Relaxed structures from a DFT study of interstitial H at the As core of the 90° Shockley partial in GaAs (F-43m)

They can include metastable forms and reference structures, such as a clean host or a free molecule. Learned potentials proposed many of the starting structures, and made any amorphous part.

The defect in the dipole's cell (As288Ga288H, charge +1), relaxed in r2SCAN:
577
Lattice="19.6274 -19.6999 0.0151 21.968 19.6999 -0.0305 0 0 16.0337" pbc="T T T"
As 20.438 -16.827 0.012
Ga 22.73 -15.998 0.01
As 15.695 -13.526 0.014
As 22.629 -13.541 0.007
Ga 18.018 -12.705 0.013
As 10.987 -10.243 0.024
As 17.977 -10.247 0.009
Ga 20.297 -9.434 0.006
As 20.326 -6.976 0.006
As 27.201 -6.995 0
Ga 22.642 -6.157 0.002
Ga 29.504 -6.208 0.019
Ga 8.595 -6.111 0.018
Ga 15.707 -6.137 0.001
As 36.23 -3.796 -0.009
As 8.503 -3.658 0.017
As 22.759 -3.696 0.001
As 29.56 -3.748 0.013
Ga 3.81 -2.866 0.014
Ga 18.185 -2.869 0.001
Ga 25.077 -2.874 -0.007
As 18.523 -0.425 0.001
Ga 1.108 0.415 0.023
As 35.484 2.827 0.029
As 21.117 2.869 0.001
Ga 23.436 3.711 0.01
Ga 37.791 3.719 -0.003
Ga 16.634 3.751 -0.001
As 30.614 6.121 0.044
As 16.707 6.186 0.005
As 23.576 6.164 -0.002
Ga 18.998 6.992 -0.002
Ga 25.903 6.986 0.008
Ga 32.958 6.974 0.005
As 12.132 9.408 -0.014
As 19.02 9.438 0.002
As 25.944 9.442 -0.001
Ga 14.427 10.203 0.025
Ga 21.315 10.266 -0.006
Ga 28.269 10.267 0.014
As 21.278 12.72 -0.01
As 28.246 12.728 -0.006
Ga 16.687 13.461 -0.009
Ga 23.581 13.544 -0.013
As 23.472 15.998 -0.022
Ga 18.852 16.796 -0.019
As 3.448 -0.417 0.078
Ga 7.908 0.396 0.057
Ga 30.576 3.648 0.112
As 14.402 12.644 0.068
Ga 31.87 -3.02 0.215
Ga 13.884 0.617 0.268
As 32.43 -0.627 0.725
Ga 11.64 0.608 1.302
As 34.723 -0.614 1.744
Ga 12.18 -6.046 1.944
As 12.24 -3.566 1.852
As 28.787 -0.478 1.947
Ga 24.315 0.425 1.935
As 10.967 2.929 1.894
Ga 8.706 7.006 1.944
As 16.998 -16.815 2.02
Ga 19.302 -15.983 2.019
As 19.18 -13.532 2.014
As 26.049 -13.509 1.988
Ga 14.486 -12.736 2.018
Ga 21.486 -12.715 2.01
As 14.473 -10.257 2.01
As 21.445 -10.261 2.007
As 28.307 -10.262 1.988
Ga 30.615 -9.513 2
Ga 9.819 -9.38 2.032
Ga 16.81 -9.429 2.015
Ga 23.746 -9.436 2.006
As 30.605 -7.084 2.008
As 16.843 -6.963 2.019
As 23.77 -6.984 2.005
As 9.83 -6.892 2.017
Ga 19.18 -6.152 2.011
Ga 26.073 -6.18 2.001
As 5.024 -3.669 2.026
As 19.303 -3.692 2.016
As 26.163 -3.721 1.998
Ga 35.105 -3.036 2.009
Ga 21.638 -2.861 2.001
Ga 28.466 -2.939 2.013
Ga 14.682 -2.808 1.979
As 21.964 -0.411 1.984
Ga 17.492 0.412 2.032
Ga 39.277 0.431 1.974
As 4.242 2.869 1.999
As 17.705 2.869 2.005
As 24.629 2.873 1.985
Ga 34.164 3.585 2.013
Ga 20.003 3.701 2.008
Ga 26.998 3.677 2.004
Ga 6.496 3.75 1.959
Ga 13.207 3.819 1.966
As 27.086 6.144 2
As 34.111 6.082 1.998
As 13.268 6.237 2
As 20.123 6.155 2.002
Ga 15.57 6.984 2.009
Ga 22.428 6.991 2.003
As 15.578 9.421 2.025
As 22.468 9.447 2.001
As 29.463 9.439 2.016
Ga 17.867 10.24 2.007
Ga 24.781 10.276 2.002
As 17.83 12.688 2.007
As 24.759 12.734 1.995
Ga 20.114 13.523 1.996
Ga 27.077 13.572 2.002
As 20.004 15.977 1.985
Ga 22.285 16.815 1.981
As 21.96 19.272 1.987
Ga 32.888 -6.305 2.114
Ga 7.345 -2.791 2.064
As 15.205 -0.399 2.06
Ga 4.649 0.421 2.065
As 31.71 2.774 2.142
Ga 29.431 6.957 2.051
As 32.853 -3.871 2.24
As 7.032 -0.339 2.202
Ga 31.029 0.398 2.451
As 11.751 -0.362 3.631
Ga 11.19 -2.749 3.912
As 38.075 -0.429 3.915
Ga 27.638 0.403 3.901
Ga 35.694 0.417 3.883
Ga 9.858 3.798 3.923
As 9.847 6.229 3.941
As 20.45 -16.825 4.019
Ga 22.741 -15.996 4.021
As 15.685 -13.54 4.016
As 22.625 -13.546 4.014
Ga 18.011 -12.716 4.015
Ga 24.916 -12.725 4.007
As 10.985 -10.256 4.026
As 17.977 -10.258 4.013
As 24.869 -10.278 4.007
Ga 27.163 -9.483 3.997
Ga 13.311 -9.381 4.005
Ga 20.297 -9.441 4.011
As 20.329 -6.984 4.009
As 27.159 -7.048 4.004
As 13.326 -6.895 3.983
Ga 29.466 -6.339 4.011
Ga 22.641 -6.157 4.006
Ga 15.683 -6.107 4.02
Ga 8.673 -5.997 4.027
As 29.459 -3.921 4
As 36.234 -3.767 4.033
As 22.757 -3.701 4.002
As 15.777 -3.641 4.029
As 8.699 -3.492 4.031
Ga 3.784 -2.878 4.019
Ga 25.069 -2.88 3.997
Ga 18.158 -2.849 4.017
As 3.445 -0.424 4.018
As 25.341 -0.425 3.971
Ga 1.13 0.42 3.996
Ga 14.047 0.396 4.045
Ga 20.864 0.421 4.022
As 28.146 2.827 4.021
As 14.276 2.869 3.955
As 21.148 2.872 4.002
As 35.42 2.86 3.998
As 7.575 2.995 3.988
Ga 16.567 3.685 4
Ga 23.477 3.705 3.994
Ga 37.763 3.704 3.98
As 16.677 6.139 4.01
As 23.591 6.166 3.999
Ga 12.136 7.014 4.002
Ga 18.974 6.964 4.004
Ga 25.918 6.994 4.001
Ga 32.945 6.955 4.009
As 12.128 9.442 4.009
As 19.007 9.415 4.006
As 25.968 9.461 4
Ga 14.436 10.193 4.037
Ga 21.302 10.253 4.004
Ga 28.297 10.309 4.01
As 21.269 12.707 4
As 28.306 12.79 3.999
Ga 16.686 13.481 4.019
Ga 23.57 13.534 3.996
As 23.455 15.987 3.987
Ga 18.85 16.818 3.981
As 18.518 -0.406 4.074
Ga 30.565 3.618 4.135
As 30.6 6.103 4.073
As 14.42 12.624 4.079
Ga 31.667 -3.045 4.243
Ga 8.069 0.607 4.288
As 31.15 -0.637 4.77
Ga 10.307 0.597 5.327
As 28.845 -0.626 5.759
As 34.773 -0.478 5.93
Ga 39.253 0.419 5.929
As 10.938 2.92 5.905
As 16.971 -16.824 6.013
Ga 19.284 -15.995 6.019
As 19.169 -13.541 6.021
As 26.047 -13.507 6.025
Ga 14.521 -12.695 6.018
Ga 21.478 -12.724 6.019
As 21.436 -10.269 6.017
As 28.31 -10.264 6.001
As 14.491 -10.23 6.005
Ga 30.61 -9.488 6.029
Ga 9.82 -9.385 6.028
Ga 16.824 -9.42 6.014
Ga 23.737 -9.447 6.009
As 30.603 -7.057 6.037
As 16.857 -6.962 6.009
As 23.756 -6.997 6.012
As 9.829 -6.898 6.028
Ga 19.19 -6.152 6.012
Ga 26.059 -6.21 6.009
Ga 12.177 -6.048 6.006
As 26.124 -3.761 6.009
As 4.999 -3.699 6.015
As 19.314 -3.697 6.007
As 12.227 -3.563 6.004
Ga 28.421 -3.032 5.984
Ga 21.649 -2.867 6.007
Ga 35.077 -2.945 6.019
Ga 7.306 -2.811 6.014
As 21.981 -0.419 6.015
Ga 24.296 0.437 5.993
As 4.239 2.874 6.014
As 17.682 2.865 6.007
As 24.613 2.882 6.006
Ga 13.227 3.712 5.969
Ga 19.994 3.69 5.995
Ga 26.968 3.704 5.99
Ga 34.239 3.699 6.036
Ga 6.502 3.753 6.018
As 20.117 6.148 6.006
As 13.255 6.161 5.99
As 27.075 6.163 6.011
As 34.163 6.159 6.009
Ga 8.711 6.997 5.962
Ga 15.55 6.958 6.016
Ga 22.426 6.98 6.001
Ga 29.415 6.984 6.039
As 15.571 9.401 6.038
As 22.465 9.436 6.005
As 29.457 9.457 6.021
Ga 17.864 10.221 6.011
Ga 24.778 10.261 6.002
As 17.836 12.668 6.01
As 24.749 12.718 5.999
Ga 20.114 13.529 6.002
Ga 27.064 13.549 5.997
As 20.004 15.987 5.989
Ga 22.287 16.825 5.99
As 21.976 19.285 5.965
Ga 32.896 -6.291 6.093
Ga 14.638 -2.78 6.054
As 6.75 -0.403 6.094
Ga 4.471 0.412 6.055
Ga 17.314 0.419 6.067
As 32.864 -3.854 6.175
As 14.924 -0.331 6.195
As 31.909 2.829 6.155
Ga 32.547 0.444 6.46
As 10.197 -0.389 7.636
Ga 10.814 -2.774 7.912
As 25.497 -0.428 7.934
Ga 27.885 0.407 7.891
Ga 35.934 0.386 7.884
Ga 9.873 3.768 7.925
As 20.437 -16.827 8.026
Ga 22.729 -15.998 8.026
As 15.693 -13.526 8.024
As 22.629 -13.542 8.023
Ga 18.016 -12.705 8.027
Ga 24.911 -12.683 8.015
As 10.987 -10.243 8.036
As 17.977 -10.247 8.024
As 24.881 -10.24 8.015
Ga 13.323 -9.407 8.013
Ga 20.297 -9.434 8.022
Ga 27.184 -9.444 8.004
As 20.326 -6.976 8.022
As 27.201 -6.996 8.014
As 13.357 -6.938 7.989
Ga 22.642 -6.157 8.018
Ga 29.503 -6.209 8.034
Ga 8.595 -6.112 8.033
Ga 15.706 -6.137 8.016
As 36.226 -3.793 8.006
As 8.503 -3.658 8.033
As 15.828 -3.683 8.01
As 22.76 -3.696 8.016
As 29.559 -3.749 8.026
Ga 3.81 -2.866 8.031
Ga 18.185 -2.869 8.014
Ga 25.078 -2.874 8.008
As 18.521 -0.425 8.013
As 38.228 -0.437 7.967
Ga 1.108 0.415 8.038
Ga 20.836 0.419 7.991
As 28.19 2.849 7.968
As 35.472 2.829 8.002
As 7.63 2.876 7.999
As 21.114 2.869 8.003
As 14.354 2.999 8.006
Ga 23.431 3.711 7.986
Ga 37.782 3.719 8
Ga 16.634 3.751 8.014
As 30.614 6.121 8.035
As 9.841 6.202 7.961
As 16.707 6.186 8.021
As 23.575 6.164 8.011
Ga 12.138 6.977 7.992
Ga 18.998 6.992 8.012
Ga 25.902 6.986 8.009
Ga 32.956 6.974 8.011
As 12.132 9.408 8.003
As 19.02 9.438 8.018
As 25.944 9.442 8.013
Ga 14.427 10.203 8.042
Ga 21.315 10.266 8.009
Ga 28.269 10.266 8.024
As 21.278 12.72 8.007
As 28.246 12.728 8.011
Ga 16.685 13.464 8.008
Ga 23.581 13.544 8.004
As 23.473 15.998 7.995
Ga 18.85 16.797 7.997
As 3.448 -0.417 8.094
Ga 7.908 0.396 8.074
Ga 30.587 3.649 8.094
As 14.402 12.644 8.084
Ga 31.866 -3.016 8.234
Ga 13.883 0.617 8.284
As 32.422 -0.62 8.747
Ga 11.64 0.608 9.319
As 34.719 -0.61 9.761
As 12.24 -3.566 9.868
Ga 24.295 0.411 9.931
As 10.968 2.929 9.911
Ga 26.915 3.693 9.904
As 16.995 -16.815 10.026
Ga 19.3 -15.983 10.032
As 19.179 -13.532 10.028
As 26.048 -13.509 10.004
Ga 14.498 -12.731 10.031
Ga 21.486 -12.716 10.025
As 14.477 -10.252 10.024
As 21.444 -10.262 10.023
As 28.307 -10.262 10.004
Ga 30.615 -9.513 10.017
Ga 9.821 -9.379 10.041
Ga 16.813 -9.428 10.03
Ga 23.746 -9.438 10.022
As 30.605 -7.083 10.024
As 16.842 -6.962 10.034
As 23.769 -6.986 10.021
As 9.829 -6.891 10.032
Ga 19.179 -6.154 10.027
Ga 26.074 -6.184 10.015
Ga 12.181 -6.045 9.958
As 5.024 -3.67 10.043
As 19.298 -3.694 10.03
As 26.161 -3.726 10.014
Ga 35.105 -3.033 10.025
Ga 21.631 -2.865 10.013
Ga 28.468 -2.949 10.028
Ga 14.683 -2.808 9.994
As 28.787 -0.481 9.962
As 21.947 -0.415 9.993
Ga 17.493 0.411 10.045
Ga 39.279 0.432 9.987
As 4.241 2.869 10.015
As 17.707 2.868 10.019
As 24.575 2.866 9.983
Ga 34.231 3.594 10.008
Ga 20.005 3.7 10.017
Ga 6.495 3.75 9.976
Ga 13.209 3.818 9.984
As 27.084 6.147 10.012
As 34.123 6.09 10.007
As 13.269 6.237 10.017
As 20.122 6.154 10.018
Ga 8.706 7.006 9.961
Ga 15.571 6.983 10.026
Ga 22.426 6.991 10.014
Ga 29.435 6.954 10.025
As 15.579 9.419 10.041
As 22.468 9.447 10.016
As 29.464 9.437 10.032
Ga 17.867 10.239 10.023
Ga 24.78 10.274 10.016
As 17.83 12.687 10.023
As 24.759 12.733 10.012
Ga 20.114 13.523 10.012
Ga 27.077 13.571 10.018
As 20.005 15.976 10
Ga 22.285 16.815 9.997
As 21.961 19.272 10.002
Ga 32.889 -6.306 10.131
Ga 7.345 -2.792 10.08
As 15.206 -0.399 10.075
Ga 4.649 0.421 10.082
As 31.771 2.755 10.117
As 7.031 -0.34 10.219
As 32.853 -3.871 10.255
Ga 31.031 0.385 10.494
As 11.752 -0.362 11.648
Ga 11.191 -2.749 11.929
As 38.084 -0.43 11.931
Ga 27.55 0.255 11.909
Ga 35.707 0.414 11.893
Ga 9.858 3.798 11.94
As 20.447 -16.825 12.035
Ga 22.739 -15.996 12.037
As 15.691 -13.538 12.032
As 22.624 -13.546 12.031
Ga 18.015 -12.715 12.031
Ga 24.915 -12.725 12.023
As 17.977 -10.259 12.03
As 24.868 -10.279 12.024
As 10.999 -10.226 12.044
Ga 27.162 -9.484 12.014
Ga 13.328 -9.368 12.022
Ga 20.295 -9.446 12.027
As 20.322 -6.991 12.026
As 27.158 -7.049 12.022
As 13.33 -6.886 11.999
Ga 29.466 -6.341 12.028
Ga 22.632 -6.173 12.023
Ga 15.688 -6.102 12.037
Ga 8.673 -5.998 12.044
As 29.459 -3.921 12.02
As 36.238 -3.769 12.046
As 22.732 -3.721 12.018
As 15.777 -3.639 12.046
As 8.699 -3.493 12.048
Ga 3.784 -2.878 12.035
Ga 25.038 -2.925 12.013
Ga 18.158 -2.848 12.033
As 25.26 -0.479 11.985
As 3.445 -0.424 12.034
Ga 1.13 0.42 12.011
Ga 20.859 0.418 12.038
As 27.733 2.712 12.02
As 14.28 2.868 11.972
As 21.137 2.87 12.018
H 29.275 2.884 12.049
As 35.444 2.86 12.015
As 7.574 2.995 12.005
Ga 16.572 3.683 12.017
Ga 23.458 3.711 12.01
Ga 37.782 3.706 11.996
As 16.677 6.138 12.027
As 9.847 6.23 11.957
As 23.587 6.168 12.015
Ga 12.136 7.014 12.019
Ga 18.974 6.962 12.021
Ga 25.912 6.993 12.015
Ga 33.003 6.999 12.025
As 12.128 9.442 12.025
As 19.007 9.414 12.023
As 25.966 9.459 12.016
Ga 21.303 10.251 12.021
Ga 28.296 10.305 12.027
As 21.269 12.706 12.016
As 28.306 12.786 12.016
Ga 16.687 13.479 12.034
Ga 23.57 13.533 12.013
As 23.455 15.986 12.004
Ga 18.853 16.816 11.997
As 18.514 -0.406 12.09
Ga 14.05 0.395 12.062
As 30.629 6.184 12.092
Ga 14.436 10.192 12.054
As 14.421 12.623 12.094
Ga 31.114 3.812 12.176
Ga 31.669 -3.052 12.26
Ga 8.069 0.606 12.305
As 31.14 -0.639 12.799
Ga 10.307 0.597 13.343
As 28.834 -0.625 13.784
As 34.796 -0.486 13.942
Ga 39.258 0.42 13.947
As 10.939 2.92 13.921
As 16.974 -16.824 14.036
Ga 19.287 -15.995 14.038
As 19.17 -13.541 14.039
As 26.047 -13.507 14.041
Ga 14.538 -12.686 14.039
Ga 21.479 -12.725 14.037
As 21.436 -10.27 14.035
As 28.309 -10.264 14.018
As 14.497 -10.223 14.024
Ga 30.61 -9.488 14.046
Ga 16.83 -9.417 14.033
Ga 23.737 -9.449 14.027
As 16.857 -6.96 14.027
As 23.754 -6.999 14.029
As 9.829 -6.896 14.046
Ga 19.19 -6.153 14.03
Ga 26.059 -6.213 14.029
Ga 12.178 -6.047 14.025
As 26.121 -3.765 14.027
As 4.999 -3.7 14.031
As 19.31 -3.698 14.026
As 12.228 -3.563 14.022
Ga 28.42 -3.038 14.006
Ga 35.085 -2.954 14.035
Ga 21.642 -2.871 14.028
Ga 7.305 -2.811 14.031
As 21.967 -0.422 14.037
Ga 24.279 0.426 14.025
As 4.237 2.874 14.03
As 17.686 2.865 14.027
As 24.569 2.879 14.037
Ga 13.228 3.711 13.986
Ga 19.999 3.689 14.022
Ga 6.501 3.753 14.035
As 20.117 6.147 14.025
As 13.255 6.16 14.006
As 27.074 6.171 14.029
As 34.182 6.172 14.035
Ga 8.711 6.997 13.979
Ga 15.551 6.957 14.033
Ga 22.425 6.979 14.023
As 22.464 9.436 14.023
As 29.457 9.456 14.04
Ga 17.865 10.22 14.028
Ga 24.777 10.259 14.021
As 17.837 12.667 14.027
As 24.749 12.716 14.015
Ga 20.115 13.528 14.018
Ga 27.064 13.548 14.014
As 20.006 15.986 14.006
Ga 22.289 16.825 14.007
As 21.979 19.284 13.982
Ga 9.821 -9.383 14.053
As 30.603 -7.057 14.055
Ga 32.897 -6.294 14.108
Ga 14.639 -2.779 14.073
As 6.75 -0.403 14.111
Ga 4.47 0.412 14.072
Ga 17.317 0.419 14.088
Ga 26.897 3.726 14.109
Ga 34.328 3.714 14.08
Ga 29.42 6.984 14.099
As 15.572 9.4 14.054
As 32.869 -3.856 14.19
As 14.926 -0.33 14.213
As 31.998 2.834 14.249
Ga 32.575 0.414 14.472
As 10.197 -0.389 15.652
Ga 10.814 -2.773 15.93
Ga 27.876 0.409 15.921
Ga 35.941 0.386 15.905
Ga 9.872 3.768 15.941
Ga 24.911 -12.683 16.033
As 24.881 -10.24 16.033
Ga 13.324 -9.407 16.033
Ga 27.185 -9.444 16.022
As 13.357 -6.938 16.008
As 15.828 -3.682 16.029
As 25.492 -0.427 15.957
As 38.233 -0.438 15.984
Ga 20.838 0.42 16.022
As 28.185 2.849 16.007
As 7.63 2.876 16.015
As 14.355 2.999 16.023
As 9.841 6.202 15.977
Ga 12.138 6.976 16.008
